Relaxed structures: P4/nmm SnO(001) on Cmcm NaAlF4(010)

4 cells of SnO(001) on 3 of NaAlF4(010), with [110] along [001]; the film is strained by +0.7% and −2.9% in the plane and +0.9% along its normal. The learned potential PET-MAD placed the film on the substrate, for up to three pairs of terminations. DFT then relaxed up to 6 Å on each side of the interface, with the rest of the substrate held and the rest of the film rigid, and the same atoms of each slab alone.

The interface (18 Al, 72 F, 18 Na, 40 O and 40 Sn atoms), relaxed in r2SCAN+rVV10:
188
Lattice="0 5.2148 0 -10.819 0 0 0 0 60.48" pbc="T T F"
Na -9.018 3.917 7.745
Na -5.412 3.917 7.745
Na -1.806 3.917 7.745
F -7.214 0.036 7.753
F -3.608 0.036 7.753
F -0.001 0.036 7.753
F -7.213 2.583 7.764
F -3.607 2.583 7.764
F -0.001 2.583 7.764
Al -7.213 1.304 8.968
Al -3.607 1.304 8.968
Al 0 1.304 8.968
F -9.017 1.302 9.063
F -5.41 1.302 9.063
F -1.804 1.302 9.063
F -7.215 2.602 10.275
F -3.609 2.602 10.275
F -0.002 2.602 10.275
F -7.213 5.211 10.267
F -3.607 5.211 10.267
F 0 5.211 10.267
F -9.016 3.912 11.477
Al -7.212 3.911 11.542
F -5.409 3.912 11.477
Al -3.606 3.911 11.542
F -1.803 3.912 11.477
Al 0.001 3.911 11.542
F -7.213 2.666 12.805
F -3.606 2.666 12.805
F 0 2.666 12.805
F -7.213 5.156 12.805
F -3.606 5.156 12.805
F 0 5.156 12.805
Na -9.016 1.304 13.158
Na -5.41 1.304 13.158
Na -1.803 1.304 13.158
Na -7.213 3.911 14.773
Na -3.606 3.911 14.773
Na 0 3.911 14.773
F -9.016 0.059 15.127
F -5.41 0.059 15.127
F -1.803 0.059 15.127
F -9.016 2.549 15.127
F -5.41 2.549 15.127
F -1.803 2.549 15.127
Al -9.016 1.304 16.39
Al -5.41 1.304 16.39
Al -1.803 1.304 16.39
F -7.213 1.304 16.454
F -3.606 1.304 16.454
F 0 1.304 16.454
F -9.016 0 17.657
F -5.41 0 17.657
F -1.803 0 17.657
F -9.016 2.607 17.657
F -5.41 2.607 17.657
F -1.803 2.607 17.657
Al -9.016 3.911 18.924
F -7.213 3.911 18.86
Al -5.41 3.911 18.924
F -3.606 3.911 18.86
Al -1.803 3.911 18.924
F 0 3.911 18.86
F -9.016 2.666 20.188
F -5.41 2.666 20.188
F -1.803 2.666 20.188
F -9.016 5.156 20.188
F -5.41 5.156 20.188
F -1.803 5.156 20.188
Na -7.213 1.304 20.541
Na -3.606 1.304 20.541
Na 0 1.304 20.541
Na -9.016 3.911 22.156
Na -5.41 3.911 22.156
Na -1.803 3.911 22.156
F -7.213 0.059 22.509
F -3.606 0.059 22.509
F 0 0.059 22.509
F -7.213 2.549 22.509
F -3.606 2.549 22.509
F 0 2.549 22.509
F -9.016 1.299 23.836
Al -7.214 1.303 23.773
F -5.41 1.313 23.839
Al -3.605 1.303 23.773
F -1.803 1.3 23.835
Al 0 1.306 23.775
F 0.001 2.621 25.037
F -7.205 5.209 25.041
F -3.617 5.208 25.04
F -10.818 0.011 25.054
F -7.226 2.6 25.051
F -3.594 2.6 25.05
F -5.409 3.88 26.239
F -9.015 3.927 26.257
Al -7.212 3.91 26.347
Al -3.606 3.91 26.346
F -1.804 3.925 26.255
Al 0 3.914 26.351
Na -5.409 1.328 27.536
F -0.001 2.628 27.543
F -7.189 5.185 27.55
F -3.63 5.185 27.549
Na -9.009 1.292 27.599
Na -1.811 1.293 27.611
F -7.221 2.648 27.564
F -3.598 2.649 27.564
F -0.001 5.176 27.571
Sn -8.202 1.247 30.941
Sn -2.726 1.247 30.945
Sn -5.462 3.852 30.873
Sn -0.058 3.853 30.945
O -9.52 2.549 32.129
O -6.819 2.548 32.055
O -4.108 2.548 32.06
O -1.409 2.549 32.135
O -9.52 5.159 32.126
O -6.819 5.156 32.05
O -4.108 5.157 32.055
O -1.409 5.159 32.132
Sn -5.465 1.244 33.218
Sn -0.053 1.246 33.297
Sn -8.15 3.854 33.256
Sn -2.778 3.854 33.262
Sn -8.168 1.246 35.745
Sn -2.759 1.246 35.745
Sn -5.464 3.854 35.745
Sn -0.054 3.854 35.745
O -9.52 2.55 36.91
O -4.111 2.55 36.91
O -6.818 2.551 36.909
O -1.409 2.551 36.909
O -9.523 5.158 36.909
O -6.816 5.157 36.91
O -4.113 5.158 36.909
O -1.406 5.157 36.91
Sn -5.464 1.248 38.075
Sn -0.054 1.248 38.075
Sn -8.169 3.855 38.075
Sn -2.759 3.855 38.075
Sn -8.168 1.246 40.56
Sn -2.759 1.246 40.56
Sn -5.464 3.854 40.56
Sn -0.054 3.854 40.56
O -9.52 2.55 41.725
O -4.111 2.55 41.725
O -6.818 2.551 41.725
O -1.409 2.551 41.725
O -9.523 5.158 41.725
O -6.816 5.157 41.725
O -4.113 5.158 41.725
O -1.406 5.157 41.725
Sn -5.464 1.248 42.89
Sn -0.054 1.248 42.89
Sn -8.169 3.855 42.89
Sn -2.759 3.855 42.89
Sn -8.168 1.246 45.375
Sn -2.759 1.246 45.375
Sn -5.464 3.854 45.375
Sn -0.054 3.854 45.375
O -9.52 2.55 46.54
O -4.111 2.55 46.54
O -6.818 2.551 46.54
O -1.409 2.551 46.54
O -9.523 5.158 46.54
O -6.816 5.157 46.54
O -4.113 5.158 46.54
O -1.406 5.157 46.54
Sn -5.464 1.248 47.705
Sn -0.054 1.248 47.705
Sn -8.169 3.855 47.705
Sn -2.759 3.855 47.705
Sn -8.166 1.255 50.289
Sn -2.756 1.255 50.289
Sn -5.461 3.862 50.289
Sn -0.051 3.862 50.289
O -9.519 2.559 51.455
O -6.815 2.559 51.453
O -4.11 2.559 51.455
O -1.405 2.559 51.453
O -9.52 5.166 51.453
O -6.815 5.166 51.455
O -4.11 5.166 51.453
O -1.405 5.166 51.455
Sn -5.46 1.255 52.631
Sn -0.051 1.255 52.631
Sn -8.165 3.862 52.631
Sn -2.756 3.862 52.631

The strained slab of P4/nmm SnO(001) alone (40 O and 40 Sn atoms), relaxed in r2SCAN+rVV10:
80
Lattice="0 5.2148 0 -10.819 0 0 0 0 35.84" pbc="T T F"
Sn -8.177 1.246 7.057
Sn -2.767 1.246 7.057
Sn -5.472 3.853 7.057
Sn -0.063 3.853 7.056
O -6.824 2.55 8.227
O -4.12 2.549 8.227
O -1.414 2.55 8.227
O -9.53 2.55 8.227
O -9.529 5.156 8.227
O -6.824 5.157 8.227
O -4.119 5.157 8.227
O -1.415 5.157 8.227
Sn -5.472 1.246 9.394
Sn -0.062 1.245 9.393
Sn -8.177 3.853 9.394
Sn -2.767 3.853 9.393
Sn -8.179 1.241 11.94
Sn -2.769 1.241 11.94
Sn -5.474 3.848 11.94
Sn -0.065 3.848 11.94
O -9.531 2.545 13.105
O -6.828 2.545 13.104
O -4.121 2.545 13.105
O -1.419 2.545 13.104
O -9.533 5.153 13.104
O -6.826 5.152 13.105
O -4.124 5.153 13.104
O -1.417 5.152 13.105
Sn -5.474 1.242 14.27
Sn -0.065 1.242 14.27
Sn -8.179 3.85 14.27
Sn -2.769 3.85 14.27
Sn -8.179 1.241 16.755
Sn -2.769 1.241 16.755
Sn -5.474 3.848 16.755
Sn -0.065 3.848 16.755
O -9.531 2.545 17.92
O -6.828 2.545 17.92
O -4.121 2.545 17.92
O -1.419 2.545 17.92
O -9.533 5.153 17.92
O -6.826 5.152 17.92
O -4.124 5.153 17.92
O -1.417 5.152 17.92
Sn -5.474 1.242 19.085
Sn -0.065 1.242 19.085
Sn -8.179 3.85 19.085
Sn -2.769 3.85 19.085
Sn -8.179 1.241 21.57
Sn -2.769 1.241 21.57
Sn -5.474 3.848 21.57
Sn -0.065 3.848 21.57
O -9.531 2.545 22.735
O -6.828 2.545 22.735
O -4.121 2.545 22.735
O -1.419 2.545 22.735
O -9.533 5.153 22.735
O -6.826 5.152 22.735
O -4.124 5.153 22.735
O -1.417 5.152 22.735
Sn -5.474 1.242 23.9
Sn -0.065 1.242 23.9
Sn -8.179 3.85 23.9
Sn -2.769 3.85 23.9
Sn -8.176 1.25 26.484
Sn -2.766 1.25 26.484
Sn -5.471 3.857 26.484
Sn -0.062 3.857 26.484
O -6.825 2.553 27.649
O -1.416 2.553 27.649
O -9.53 5.161 27.649
O -4.121 5.161 27.649
O -9.53 2.553 27.651
O -4.12 2.553 27.651
O -6.825 5.161 27.651
O -1.415 5.161 27.651
Sn -5.471 1.25 28.826
Sn -0.061 1.25 28.826
Sn -8.175 3.857 28.826
Sn -2.766 3.857 28.826
